Relaxed surfaces of NaSc6RuI12 (R-3)

Miller indices refer to the conventional cell with roughly a = 14.8 Å, c = 10.4 Å. A slab's termination, or an adsorbate's site, needn't be the most stable one. Unless it was free, the lattice is the bulk crystal's, which may come from another functional.

A (11-20) slab with CO added as an adsorbate (1 C, 24 I, 2 Na, 1 O, 2 Ru and 12 Sc atoms), relaxed in r2SCAN+rVV10 with the first 26 atoms held:
42
Lattice="11.0291 0 0 2.0432 16.1753 0 0 0 22.9408" pbc="T T F"
I 9.663 3.372 6.243
I 5.17 11.459 6.243
I 6.543 5.872 7.312
I 2.05 13.959 7.312
I 10.435 7.029 7.831
I 5.942 15.117 7.831
Sc 7.58 3.347 8.284
Sc 3.087 11.435 8.284
I 7.994 0.445 8.457
I 3.501 8.533 8.457
Sc 10.759 4.258 8.722
Sc 6.266 12.346 8.722
I 0.884 1.491 9.107
I 7.42 9.579 9.107
I 4.942 2.995 9.629
Sc 8.106 6.617 9.621
I 11.478 11.083 9.629
Sc 3.613 14.704 9.621
Na 5.515 0 10.22
Ru 8.783 4.044 10.22
Na 1.022 8.088 10.22
Ru 4.29 12.131 10.22
Sc 9.459 1.471 10.82
I 1.594 5.093 10.811
Sc 4.966 9.559 10.82
I 8.13 13.18 10.811
I 5.661 6.619 11.331
I 12.195 14.684 11.334
Sc 2.317 11.919 11.718
Sc 6.753 3.827 11.759
I 9.573 7.638 11.984
I 5.084 15.738 11.988
Sc 9.982 4.735 12.151
Sc 5.494 12.832 12.161
I 7.164 1.022 12.61
I 2.639 9.148 12.61
I 11.031 2.218 13.128
C 4.787 3.617 13.124
I 6.531 10.309 13.13
O 3.868 3.509 13.766
I 7.934 4.718 14.219
I 3.414 12.807 14.199

A (11-20) slab (24 I, 2 Na, 2 Ru and 12 Sc atoms), relaxed in r2SCAN+rVV10 with the first 26 atoms held:
40
Lattice="11.0291 0 0 2.0432 16.1753 0 0 0 22.9408" pbc="T T F"
I 9.663 3.372 6.243
I 5.17 11.459 6.243
I 6.543 5.872 7.312
I 2.05 13.959 7.312
I 10.435 7.029 7.831
I 5.942 15.117 7.831
Sc 7.58 3.347 8.284
Sc 3.087 11.435 8.284
I 7.994 0.445 8.457
I 3.501 8.533 8.457
Sc 10.759 4.258 8.722
Sc 6.266 12.346 8.722
I 0.884 1.491 9.107
I 7.42 9.579 9.107
I 4.942 2.995 9.629
Sc 8.106 6.617 9.621
I 11.478 11.083 9.629
Sc 3.613 14.704 9.621
Na 5.515 0 10.22
Ru 8.783 4.044 10.22
Na 1.022 8.088 10.22
Ru 4.29 12.131 10.22
Sc 9.459 1.471 10.82
I 1.594 5.093 10.811
Sc 4.966 9.559 10.82
I 8.13 13.18 10.811
I 5.653 6.597 11.335
I 12.189 14.683 11.336
Sc 6.813 3.833 11.717
Sc 2.317 11.918 11.72
I 9.572 7.642 11.984
I 5.079 15.73 11.985
Sc 9.986 4.741 12.16
Sc 5.492 12.828 12.162
I 7.133 1.058 12.608
I 2.638 9.145 12.61
I 11.023 2.217 13.13
I 6.53 10.304 13.131
I 7.906 4.717 14.2
I 3.41 12.804 14.202
